Relaxed surfaces of Cu4GeNi (P21/m)

Miller indices refer to the conventional cell with roughly a = 5.0 Å, b = 4.1 Å, c = 7.8 Å, beta = 119.0°. A slab's termination, or an adsorbate's site, needn't be the most stable one. Unless it was free, the lattice is the bulk crystal's, which may come from another functional.

A (010) slab with Cl added as an adsorbate (ClCu48Ge12Ni12), relaxed in r2SCAN with the first 36 atoms held:
73
Lattice="-3.7035 6.7744 0 -6.3216 -6.7744 0 0 0 24.4741" pbc="T T F"
Ge -6.249 0.695 5.71
Ge -1.236 0.695 5.71
Cu -6.283 -3.832 5.831
Cu -3.789 -3.828 5.817
Cu -7.516 -1.582 5.821
Cu -5.018 -1.586 5.817
Cu -2.503 -1.582 5.821
Cu -4.974 2.942 5.831
Cu -2.48 2.946 5.817
Cu -3.709 5.188 5.817
Ni -8.76 0.647 5.962
Ni -3.747 0.647 5.962
Cu -6.32 -5.213 7.913
Cu -7.532 -2.963 7.869
Cu -5.06 -2.998 7.855
Ge -8.776 -0.722 7.914
Ni -6.266 -0.653 7.893
Ge -3.764 -0.722 7.914
Ni -1.254 -0.653 7.893
Cu -7.506 1.583 7.898
Cu -5.011 1.562 7.913
Cu -2.493 1.583 7.898
Cu -6.223 3.811 7.869
Cu -3.751 3.776 7.855
Cu -7.51 -1.59 9.944
Cu -5.026 -1.581 9.939
Cu -2.497 -1.59 9.944
Cu -3.717 5.194 9.939
Cu -6.274 -3.784 9.95
Cu -3.799 -3.817 9.952
Ni -8.768 0.681 9.967
Ge -6.258 0.716 9.967
Ni -3.756 0.681 9.967
Ge -1.246 0.716 9.967
Cu -4.965 2.99 9.95
Cu -2.49 2.958 9.952
Cu -6.312 -5.193 12.037
Cu -7.541 -2.962 12.026
Cu -5.064 -2.991 12.02
Ge -8.778 -0.71 12.026
Ni -6.283 -0.697 11.999
Ge -3.771 -0.704 12.015
Ni -1.259 -0.672 12.02
Cu -7.537 1.584 12.036
Cu -4.999 1.568 12.045
Cu -2.52 1.588 12.036
Cu -6.228 3.81 12.016
Cu -3.754 3.781 12.019
Cu -5.017 -1.554 14.043
Ge -6.27 0.707 14.043
Cu -3.708 5.21 14.046
Cu -6.284 -3.777 14.134
Cu -3.806 -3.814 14.096
Cu -7.541 -1.599 14.103
Cu -2.53 -1.591 14.062
Ni -8.813 0.671 14.138
Ge -1.253 0.741 14.08
Cu -4.969 2.991 14.109
Cu -2.492 2.961 14.128
Ni -3.728 0.668 14.151
Ni -1.274 -0.699 15.981
Ni -6.251 -0.633 15.997
Cu -5.013 -2.93 16.111
Cu -7.495 1.586 16.146
Cu -3.771 3.842 16.114
Cu -6.256 -5.229 16.216
Cu -7.523 -2.86 16.219
Cu -2.578 1.536 16.219
Cu -5.036 1.59 16.151
Cu -6.236 3.823 16.158
Ge -8.773 -0.701 16.255
Ge -3.794 -0.731 16.275
Cl -7.583 -4.463 17.969

A (010) slab with Cl added as an adsorbate (ClCu48Ge12Ni12), relaxed in r2SCAN with the first 36 atoms held:
73
Lattice="-3.7035 6.7744 0 -6.3216 -6.7744 0 0 0 24.4741" pbc="T T F"
Ge -6.249 0.695 5.71
Ge -1.236 0.695 5.71
Cu -6.283 -3.832 5.831
Cu -3.789 -3.828 5.817
Cu -7.516 -1.582 5.821
Cu -5.018 -1.586 5.817
Cu -2.503 -1.582 5.821
Cu -4.974 2.942 5.831
Cu -2.48 2.946 5.817
Cu -3.709 5.188 5.817
Ni -8.76 0.647 5.962
Ni -3.747 0.647 5.962
Cu -6.32 -5.213 7.913
Cu -7.532 -2.963 7.869
Cu -5.06 -2.998 7.855
Ge -8.776 -0.722 7.914
Ni -6.266 -0.653 7.893
Ge -3.764 -0.722 7.914
Ni -1.254 -0.653 7.893
Cu -7.506 1.583 7.898
Cu -5.011 1.562 7.913
Cu -2.493 1.583 7.898
Cu -6.223 3.811 7.869
Cu -3.751 3.776 7.855
Cu -7.51 -1.59 9.944
Cu -5.026 -1.581 9.939
Cu -2.497 -1.59 9.944
Cu -3.717 5.194 9.939
Cu -6.274 -3.784 9.95
Cu -3.799 -3.817 9.952
Ni -8.768 0.681 9.967
Ge -6.258 0.716 9.967
Ni -3.756 0.681 9.967
Ge -1.246 0.716 9.967
Cu -4.965 2.99 9.95
Cu -2.49 2.958 9.952
Cu -6.305 -5.192 12.046
Cu -5.062 -2.979 12.04
Cu -7.537 -2.947 12.034
Ge -8.776 -0.706 12.021
Ni -6.276 -0.674 12.015
Ge -3.778 -0.707 12.019
Ni -1.256 -0.685 11.974
Cu -7.532 1.592 12.036
Cu -5.005 1.575 12.04
Cu -2.523 1.588 12.04
Cu -6.229 3.804 12.015
Cu -3.76 3.776 12.018
Cu -2.523 -1.572 14.025
Ge -1.253 0.718 14.042
Cu -3.711 5.214 14.023
Cu -6.282 -3.777 14.125
Cu -3.808 -3.814 14.124
Cu -7.52 -1.573 14.123
Cu -5.038 -1.538 14.098
Ni -8.747 0.666 14.133
Ge -6.272 0.722 14.087
Ni -3.798 0.671 14.132
Cu -4.975 2.985 14.13
Cu -2.493 2.967 14.104
Ni -1.267 -0.648 15.978
Ni -6.291 -0.64 16.121
Cu -3.744 3.824 16.125
Cu -6.227 3.874 16.118
Cu -6.343 -5.191 16.16
Cu -7.554 -2.957 16.178
Cu -5.072 -2.926 16.153
Ge -8.862 -0.753 16.215
Ge -3.716 -0.731 16.206
Cu -7.581 1.631 16.208
Cu -4.967 1.617 16.216
Cu -2.496 1.583 16.155
Cl -6.287 0.829 17.969

A (010) slab with Cl added as an adsorbate (ClCu48Ge12Ni12), relaxed in r2SCAN with the first 36 atoms held:
73
Lattice="-3.7035 6.7744 0 -6.3216 -6.7744 0 0 0 24.4741" pbc="T T F"
Ge -6.249 0.695 5.71
Ge -1.236 0.695 5.71
Cu -6.283 -3.832 5.831
Cu -3.789 -3.828 5.817
Cu -7.516 -1.582 5.821
Cu -5.018 -1.586 5.817
Cu -2.503 -1.582 5.821
Cu -4.974 2.942 5.831
Cu -2.48 2.946 5.817
Cu -3.709 5.188 5.817
Ni -8.76 0.647 5.962
Ni -3.747 0.647 5.962
Cu -6.32 -5.213 7.913
Cu -7.532 -2.963 7.869
Cu -5.06 -2.998 7.855
Ge -8.776 -0.722 7.914
Ni -6.266 -0.653 7.893
Ge -3.764 -0.722 7.914
Ni -1.254 -0.653 7.893
Cu -7.506 1.583 7.898
Cu -5.011 1.562 7.913
Cu -2.493 1.583 7.898
Cu -6.223 3.811 7.869
Cu -3.751 3.776 7.855
Cu -7.51 -1.59 9.944
Cu -5.026 -1.581 9.939
Cu -2.497 -1.59 9.944
Cu -3.717 5.194 9.939
Cu -6.274 -3.784 9.95
Cu -3.799 -3.817 9.952
Ni -8.768 0.681 9.967
Ge -6.258 0.716 9.967
Ni -3.756 0.681 9.967
Ge -1.246 0.716 9.967
Cu -4.965 2.99 9.95
Cu -2.49 2.958 9.952
Cu -6.31 -5.195 12.036
Cu -7.538 -2.959 12.026
Cu -5.065 -2.992 12.029
Ge -8.776 -0.715 12.025
Ni -6.269 -0.693 12.016
Ge -3.778 -0.728 12.009
Ni -1.257 -0.667 12.007
Cu -7.535 1.589 12.038
Cu -5.003 1.581 12.021
Cu -2.519 1.596 12.039
Cu -6.232 3.812 12.019
Cu -3.752 3.785 12.02
Ge -6.265 0.716 14.044
Cu -3.719 5.217 14.045
Cu -6.282 -3.781 14.143
Cu -3.818 -3.806 14.119
Cu -7.539 -1.596 14.106
Cu -5.022 -1.589 14.098
Cu -2.524 -1.576 14.056
Ni -3.785 0.643 14.058
Ni -8.796 0.667 14.121
Ge -1.249 0.752 14.087
Cu -4.97 2.994 14.102
Cu -2.489 2.976 14.122
Ni -1.288 -0.672 15.991
Ni -6.266 -0.597 15.997
Cu -7.489 1.58 16.132
Cu -2.55 1.554 16.124
Cu -6.228 3.836 16.139
Cu -3.761 3.835 16.127
Cu -6.313 -5.255 16.225
Cu -7.58 -2.913 16.212
Cu -5.024 -2.917 16.206
Ge -8.797 -0.704 16.247
Cu -5.009 1.603 16.154
Ge -3.775 -0.68 16.264
Cl -6.313 -3.751 18.023
